Relaxed crystal structures

NaPb2IO6 (P21/c), relaxed in r2SCAN+rVV10:
{"group": "P2_1/c", "cell": {"a": 5.966, "b": 5.66, "c": 10.081, "beta": 125.82}, "sites": [["Na", "2a", 0, 0, 0], ["Pb", "4e", 0.2625, 0.0099, 0.7572], ["I", "2d", 0.5, 0, 0.5], ["O", "4e", 0.2075, 0.0307, 0.2771], ["O", "4e", 0.317, 0.2082, 0.5534], ["O", "4e", 0.3286, 0.738, 0.5214]]}

NaIO3 (Pnma), relaxed in r2SCAN+rVV10:
{"group": "Pnma", "cell": {"a": 6.334, "b": 7.922, "c": 5.699}, "sites": [["Na", "4b", 0, 0, 0.5], ["I", "4c", 0.007, 0.25, 0.9889], ["O", "4c", 0.0934, 0.25, 0.2911], ["O", "8d", 0.1648, 0.0801, 0.863]]}

NaAlI4 (P212121), relaxed in r2SCAN+rVV10:
{"group": "P2_12_12_1", "cell": {"a": 11.816, "b": 11.197, "c": 7.034}, "sites": [["Na", "4a", 0.0911, 0.2368, 0.6734], ["Al", "4a", 0.0408, 0.5001, 0.1953], ["I", "4a", 0.0338, 0.5069, 0.5587], ["I", "4a", 0.1508, 0.3154, 0.0946], ["I", "4a", 0.3426, 0.003, 0.9485], ["I", "4a", 0.3616, 0.3112, 0.5701]]}

NaAlI4 (I-4), relaxed in r2SCAN+rVV10:
{"group": "I-4", "cell": {"a": 6.81, "c": 11.257}, "sites": [["Na", "2a", 0, 0, 0], ["Al", "2c", 0, 0.5, 0.25], ["I", "8g", 0.2499, 0.3092, 0.1267]]}

NaGaI4 (I-4), relaxed in r2SCAN+rVV10:
{"group": "I-4", "cell": {"a": 7.032, "c": 10.533}, "sites": [["Na", "2a", 0, 0, 0], ["Ga", "2c", 0, 0.5, 0.25], ["I", "8g", 0.2458, 0.3135, 0.1199]]}

NaInI4 (I-4), relaxed in r2SCAN+rVV10:
{"group": "I-4", "cell": {"a": 6.823, "c": 11.606}, "sites": [["Na", "2a", 0, 0, 0], ["In", "2c", 0, 0.5, 0.25], ["I", "8g", 0.2664, 0.2907, 0.1233]]}

NaGaI4 (Pmn21), relaxed in r2SCAN+rVV10:
{"group": "Pmn2_1", "cell": {"a": 9.011, "b": 7.296, "c": 7.289}, "sites": [["Na", "2a", 0, 0.4453, 0.615], ["Ga", "2a", 0, 0.8399, 0.0313], ["I", "2a", 0, 0.816, 0.3789], ["I", "2a", 0, 0.1794, 0.95], ["I", "4b", 0.2245, 0.6831, 0.8766]]}

NaGaI4 (Pc), relaxed in r2SCAN+rVV10:
{"group": "Pn", "cell": {"a": 10.389, "b": 6.828, "c": 6.984, "beta": 95.11}, "sites": [["Na", "2a", 0.875, 0.6964, 0.875], ["Ga", "2a", 0.1494, 0.8702, 0.5966], ["I", "2a", 0.1669, 0.7746, -0.0477], ["I", "2a", 0.9388, 0.7231, 0.4332], ["I", "2a", 0.3629, 0.7717, 0.4625], ["I", "2a", 0.118, 0.2397, 0.5462]]}

LiGaI4 (Pc), relaxed in r2SCAN+rVV10:
{"group": "Pn", "cell": {"a": 8.845, "b": 7.329, "c": 7.039, "beta": 89.46}, "sites": [["Li", "2a", 0.875, 0.6768, 0.875], ["Ga", "2a", 0.1256, 0.8301, 0.3702], ["I", "2a", 0.1398, 0.8237, 0.0059], ["I", "2a", 0.8865, 0.6609, 0.4812], ["I", "2a", 0.3648, 0.6806, 0.5039], ["I", "2a", 0.1138, 0.1575, 0.4975]]}

Na2LiGa3I12 (I-4), relaxed in r2SCAN+rVV10:
{"group": "I-4", "cell": {"a": 6.703, "c": 33.497}, "sites": [["Li", "2a", 0, 0, 0], ["Na", "4e", 0, 0, 0.3323], ["Ga", "4f", 0, 0.5, 0.0791], ["Ga", "2d", 0, 0.5, 0.75], ["I", "8g", 0.2404, 0.286, 0.0375], ["I", "8g", 0.2019, 0.7486, 0.1211], ["I", "8g", 0.2415, 0.1881, 0.2079]]}

Na2LiGa3I12 (P21/c), relaxed in r2SCAN+rVV10:
{"group": "P2_1/c", "cell": {"a": 8.191, "b": 22.384, "c": 14.987, "beta": 92.48}, "sites": [["Na", "4e", 0.1511, 0.3339, 0.372], ["Na", "4e", 0.1514, 0.664, 0.3699], ["Li", "4e", 0.1532, 1.0017, 0.3795], ["Ga", "4e", 0.7079, 0.1017, 0.8978], ["Ga", "4e", 0.7055, 0.4413, 0.9061], ["Ga", "4e", 0.7053, 0.7711, 0.9006], ["I", "4e", 0.6936, 0.0496, 0.0484], ["I", "4e", 0.6863, 0.3944, 0.0602], ["I", "4e", 0.6788, 0.72, 0.0509], ["I", "4e", 0.799, 0.2113, 0.9265], ["I", "4e", 0.8109, 0.5492, 0.9313], ["I", "4e", 0.7942, 0.8811, 0.9258], ["I", "4e", 0.9356, 0.0508, 0.8095], ["I", "4e", 0.9415, 0.3893, 0.8252], ["I", "4e", 0.9427, 0.7193, 0.8214], ["I", "4e", 0.4448, 0.0955, 0.802], ["I", "4e", 0.4414, 0.4336, 0.811], ["I", "4e", 0.4483, 0.7643, 0.8]]}

Na2LiGa3I12 (P212121), relaxed in r2SCAN+rVV10:
{"group": "P2_12_12_1", "cell": {"a": 11.933, "b": 11.157, "c": 20.739}, "sites": [["Li", "4a", 0.1059, 0.2554, 0.2065], ["Na", "4a", 0.0911, 0.2396, 0.5554], ["Na", "4a", 0.1133, 0.2557, 0.872], ["Ga", "4a", 0.0498, 0.4944, 0.0582], ["Ga", "4a", 0.0329, 0.494, 0.3879], ["Ga", "4a", 0.0439, 0.5055, 0.7263], ["I", "4a", 0.0497, 0.497, 0.1815], ["I", "4a", 0.0347, 0.502, 0.511], ["I", "4a", 0.0438, 0.5221, 0.8497], ["I", "4a", 0.1545, 0.308, 0.0198], ["I", "4a", 0.1336, 0.3053, 0.3476], ["I", "4a", 0.1519, 0.3142, 0.6982], ["I", "4a", 0.347, 0.0082, 0.3225], ["I", "4a", 0.334, -0.008, 0.659], ["I", "4a", 0.3481, 0.0044, 0.9854], ["I", "4a", 0.3641, 0.3049, 0.1792], ["I", "4a", 0.356, 0.3111, 0.5177], ["I", "4a", 0.3776, 0.3095, 0.8465]]}

NaGaI3Cl (P21/c), relaxed in PBEsol:
{"group": "P2_1/c", "cell": {"a": 7.604, "b": 7.881, "c": 14.387, "beta": 88.06}, "sites": [["Na", "4e", 0.1774, 0.9462, 0.3421], ["Ga", "4e", 0.7395, 0.3044, 0.8959], ["I", "4e", 0.7445, 0.1128, 0.0366], ["I", "4e", 0.7651, 0.6152, 0.9444], ["Cl", "4e", 0.9765, 0.2521, 0.8019], ["I", "4e", 0.4799, 0.2443, 0.7935]]}

NaGaI3Br (P21/c), relaxed in r2SCAN+rVV10:
{"group": "P2_1/c", "cell": {"a": 7.75, "b": 7.87, "c": 14.479, "beta": 88.4}, "sites": [["Na", "4e", 0.2029, 0.9487, 0.3451], ["Ga", "4e", 0.7463, 0.3013, 0.897], ["I", "4e", 0.7471, 0.1101, 0.0376], ["I", "4e", 0.7635, 0.6133, 0.9456], ["Br", "4e", 0.9927, 0.2402, 0.7995], ["I", "4e", 0.4904, 0.2421, 0.7943]]}

NaGaI3Br (P21/c), relaxed in r2SCAN+rVV10:
{"group": "P2_1/c", "cell": {"a": 8.152, "b": 7.47, "c": 14.655, "beta": 93.14}, "sites": [["Na", "4e", 0.1755, 1.0373, 0.3685], ["Ga", "4e", 0.7063, 0.3042, 0.903], ["I", "4e", 0.6679, 0.1785, 0.0614], ["I", "4e", 0.808, 0.6301, 0.9162], ["I", "4e", 0.9368, 0.1277, 0.8281], ["Br", "4e", 0.4677, 0.2824, 0.8067]]}

NaGaI3Br (P212121), relaxed in r2SCAN+rVV10:
{"group": "P2_12_12_1", "cell": {"a": 11.579, "b": 10.95, "c": 6.906}, "sites": [["Na", "4a", 0.1208, 0.2431, 0.6459], ["Ga", "4a", 0.04, 0.5007, 0.1988], ["I", "4a", 0.0285, 0.5082, 0.5686], ["I", "4a", 0.1602, 0.3162, 0.099], ["I", "4a", 0.3371, 0.013, 0.9466], ["Br", "4a", 0.3791, 0.3163, 0.5736]]}
